Relaxed structures from a DFT study of the aqueous cleavage of the Si-N bond of Si(NH2)(OH)2-NH2 (a cluster model of silicon nitride) by HF; 3 further explicit waters

They can include metastable forms and fragments. Learned potentials proposed many of the starting structures.

The reactants' complex (1 F, 13 H, 2 N, 5 O and 1 Si atoms, singlet), relaxed in B3LYP-D4 in a continuum of water:
22
pbc="F F F"
N 1.271 -2.481 2.145
Si 0.336 -1.38 1.295
O -0.348 -0.34 2.327
O -0.613 -2.167 0.248
N 1.355 -0.287 0.207
F -0.366 1.369 -1.038
O -1.341 1.906 1.319
O 0.845 2.699 -2.963
O -1.763 -0.738 -1.67
H 1.603 -3.351 1.735
H 1.763 -2.237 3.002
H -0.759 0.513 1.993
H 2.04 0.264 0.739
H 0.751 0.402 -0.324
H 1.889 -0.817 -0.493
H -1.533 -1.034 -2.564
H -2.31 1.91 1.283
H -1.042 1.794 0.375
H -1.064 -1.678 -0.502
H 0.197 3.315 -3.334
H -1.268 0.116 -1.537
H 0.359 2.223 -2.242

The products' complex (1 F, 13 H, 2 N, 5 O and 1 Si atoms, singlet), relaxed in B3LYP-D4 in a continuum of water:
22
pbc="F F F"
N 0.88 -1.343 -0.652
Si -0.148 0.249 -0.138
O 1.336 0.946 0.234
O -0.725 0.292 -1.678
N -2.392 2.282 -2.494
F -1.016 1.622 0.394
O 0.725 -2.178 2.763
O 2.923 -0.538 2.077
O -0.874 -0.742 1.014
H 1.439 -1.726 0.116
H 1.528 -1.139 -1.418
H 1.269 1.853 0.567
H -1.348 1.046 -1.935
H -2.679 2.19 -3.472
H 0.266 -2.095 -0.979
H 2.225 -1.166 2.366
H 2.455 0.039 1.438
H -1.95 3.2 -2.405
H 0.101 -1.73 2.145
H -3.251 2.32 -1.94
H 0.78 -3.091 2.443
H -1.541 -0.29 1.552

An intermediate (1 F, 13 H, 2 N, 5 O and 1 Si atoms, singlet), relaxed in B3LYP-D4 in a continuum of water:
22
pbc="F F F"
N 1.583 0.907 -0.602
Si 0.53 -0.213 -1.418
O 1.101 -1.47 -2.365
O -1.123 -0.178 -1.088
N 0.677 -1.442 0.1
F 0.343 0.842 -2.754
O -2.665 -0.947 1.049
O -0.467 -0.139 2.585
O 0.048 2.297 1.314
H 2.275 0.549 0.055
H 2.011 1.627 -1.182
H 1.184 -1.246 -3.303
H -1.628 0.393 -1.686
H 0.093 -2.272 -0.04
H 1.633 -1.785 0.23
H -1.322 -0.401 2.176
H -2.166 -0.672 0.243
H -3.439 -0.365 1.077
H 0.378 -1.02 0.996
H -0.299 0.764 2.231
H 0.649 2.902 1.774
H 0.605 1.868 0.606

An intermediate (1 F, 13 H, 2 N, 5 O and 1 Si atoms, singlet), relaxed in B3LYP-D4 in a continuum of water:
22
pbc="F F F"
N -2.451 -1.258 0.253
Si -1.005 0.031 0.659
O -0.006 -1.279 0.868
O -1.951 0.485 1.964
N -1.162 0.707 -0.937
F 0.213 1.202 1.054
O 0.957 -0.476 -2.422
O 2.543 -1.022 -0.199
O 2.903 1.577 0.814
H -2.255 -1.807 -0.589
H -3.366 -0.815 0.12
H 0.944 -1.154 0.635
H -1.561 1.185 2.507
H -0.873 1.677 -1.049
H -2.009 0.543 -1.478
H -2.561 -1.931 1.018
H 0.191 -0.056 -1.944
H 1.281 0.209 -3.026
H 2.832 -0.145 0.136
H 2.097 -0.822 -1.056
H 3.303 1.618 1.696
H 1.937 1.53 0.975

An intermediate (1 F, 13 H, 2 N, 5 O and 1 Si atoms, singlet), relaxed in B3LYP-D4 in a continuum of water:
22
pbc="F F F"
N 1.275 0.508 -2.792
Si 0.522 0.702 -1.009
O -0.886 0.083 -1.577
O 1.751 -0.216 -0.431
N -0.189 1.104 0.737
F 0.785 2.318 -1.191
O -1.018 -1.232 2.003
O 1.541 -1.469 1.922
O -2.706 -0.954 0.083
H 2.242 0.843 -2.846
H 0.742 1.024 -3.499
H -1.599 -0.232 -0.952
H 1.706 -0.617 0.483
H 0.507 1.573 1.325
H 1.285 -0.473 -3.09
H 0.522 -1.417 2.041
H -1.388 -1.12 2.89
H -0.521 0.255 1.275
H 1.915 -0.992 2.677
H -0.987 1.745 0.679
H -2.105 -1.094 0.904
H -3.396 -0.337 0.368

An intermediate (1 F, 13 H, 2 N, 5 O and 1 Si atoms, singlet), relaxed in B3LYP-D4 in a continuum of water:
22
pbc="F F F"
N -1.99 1.426 0.189
Si -0.802 0.18 -0.739
O 0.211 0.036 0.48
O -0.691 1.326 -1.942
N 0.167 -1.158 -1.837
F -2.101 -0.831 -0.857
O 0.796 -2.385 1.439
O 0.245 1.47 2.701
O 2.824 0.273 -0.046
H -2.807 1.7 -0.365
H -2.344 1.024 1.063
H 1.851 0.171 0.153
H -0.155 1.136 -2.724
H 0.222 -2.048 -1.33
H -0.262 -1.363 -2.745
H -1.501 2.289 0.445
H 0.051 -2.651 1.997
H 0.547 -1.481 1.095
H 1.161 1.423 3.011
H 0.234 0.928 1.856
H 1.136 -0.877 -2.018
H 3.209 -0.588 0.173
